Relaxed structures: Fm-3m NdTe(100) on P63/mmc Ru(0001)

3 cells of NdTe(100) on 10 of Ru(0001), with [011] along [1-100]; the film is strained by +4.3% and +0.4% in the plane and −0.4% along its normal. The learned potential PET-MAD placed the film on the substrate, for up to three pairs of terminations. DFT then relaxed up to 6 Å on each side of the interface, with the rest of the substrate held and the rest of the film rigid, and the same atoms of each slab alone.

The interface (12 Nd, 60 Ru and 12 Te atoms), relaxed in r2SCAN+rVV10:
84
Lattice="0 4.6751 0 -13.4958 0 0 0 0 38.4" pbc="T T F"
Ru -10.796 1.557 7.687
Ru -8.097 1.557 7.687
Ru -5.397 1.557 7.687
Ru -2.698 1.557 7.687
Ru 0.001 1.557 7.687
Ru -12.145 3.895 7.687
Ru -9.446 3.895 7.687
Ru -6.747 3.895 7.687
Ru -4.048 3.895 7.687
Ru -1.349 3.895 7.687
Ru -12.146 0.779 9.739
Ru -9.447 0.779 9.739
Ru -6.748 0.779 9.739
Ru -4.049 0.779 9.739
Ru -1.349 0.779 9.739
Ru -10.796 3.117 9.739
Ru -8.097 3.117 9.739
Ru -5.398 3.117 9.739
Ru -2.699 3.117 9.739
Ru 0 3.117 9.739
Ru -10.797 1.557 11.89
Ru -8.098 1.557 11.89
Ru -5.399 1.557 11.89
Ru -2.7 1.557 11.89
Ru -0.001 1.557 11.89
Ru -12.147 3.895 11.89
Ru -9.448 3.895 11.89
Ru -6.749 3.895 11.89
Ru -4.049 3.895 11.89
Ru -1.35 3.895 11.89
Ru -12.145 0.786 14.047
Ru -9.449 0.785 14.046
Ru -6.748 0.791 14.045
Ru -4.049 0.79 14.049
Ru -1.35 0.793 14.046
Ru -13.494 3.118 14.053
Ru -10.797 3.12 14.051
Ru -8.1 3.118 14.053
Ru -5.395 3.122 14.057
Ru -2.703 3.122 14.057
Ru -12.144 3.902 16.146
Ru -9.449 3.9 16.147
Ru -6.749 3.906 16.145
Ru -4.049 3.922 16.143
Ru -1.348 3.908 16.144
Ru -13.493 1.568 16.182
Ru -10.796 1.563 16.203
Ru -8.1 1.567 16.18
Ru -5.401 1.572 16.2
Ru -2.698 1.572 16.199
Ru -6.753 0.783 18.212
Ru -1.346 0.784 18.208
Ru -10.797 3.14 18.207
Ru -5.402 3.146 18.237
Ru -2.694 3.146 18.241
Ru -12.153 0.77 18.272
Ru -9.44 0.767 18.267
Ru -4.049 0.821 18.288
Ru -8.086 3.11 18.267
Ru -0.011 3.115 18.265
Te -4.003 4.229 20.679
Te -12.999 4.317 20.716
Te -8.504 4.327 20.711
Nd -10.752 1.961 20.791
Nd -6.255 1.956 20.811
Nd -1.75 1.955 20.811
Nd -13.013 4.321 23.84
Nd -8.485 4.324 23.836
Nd -4 4.306 23.823
Te -10.75 1.986 24
Te -6.247 1.983 24.001
Te -1.756 1.982 24.001
Te -13.011 4.35 27.023
Te -8.513 4.35 27.023
Te -4.014 4.35 27.023
Nd -10.764 2.012 27.163
Nd -6.265 2.012 27.163
Nd -1.766 2.012 27.163
Nd -13.004 4.34 30.098
Nd -8.505 4.34 30.098
Nd -4.007 4.34 30.098
Te -10.755 2.001 30.497
Te -6.256 2.001 30.497
Te -1.758 2.001 30.497

The strained slab of Fm-3m NdTe(100) alone (12 Nd and 12 Te atoms), relaxed in r2SCAN+rVV10:
24
Lattice="0 4.6751 0 -13.4958 0 0 0 0 23.04" pbc="T T F"
Te -12.993 4.418 6.602
Te -8.494 4.418 6.602
Te -3.996 4.418 6.602
Nd -10.743 2.081 7.065
Nd -6.245 2.081 7.065
Nd -1.746 2.081 7.065
Nd -12.994 4.419 9.84
Nd -8.495 4.419 9.84
Nd -3.996 4.419 9.84
Te -10.744 2.082 10.085
Te -6.246 2.082 10.085
Te -1.747 2.082 10.085
Te -12.993 4.423 13.065
Te -8.494 4.423 13.065
Te -3.996 4.423 13.065
Nd -10.745 2.085 13.205
Nd -6.246 2.085 13.205
Nd -1.748 2.085 13.205
Nd -12.986 4.413 16.14
Nd -8.487 4.413 16.14
Nd -3.988 4.413 16.14
Te -10.736 2.074 16.539
Te -6.238 2.074 16.539
Te -1.739 2.074 16.539
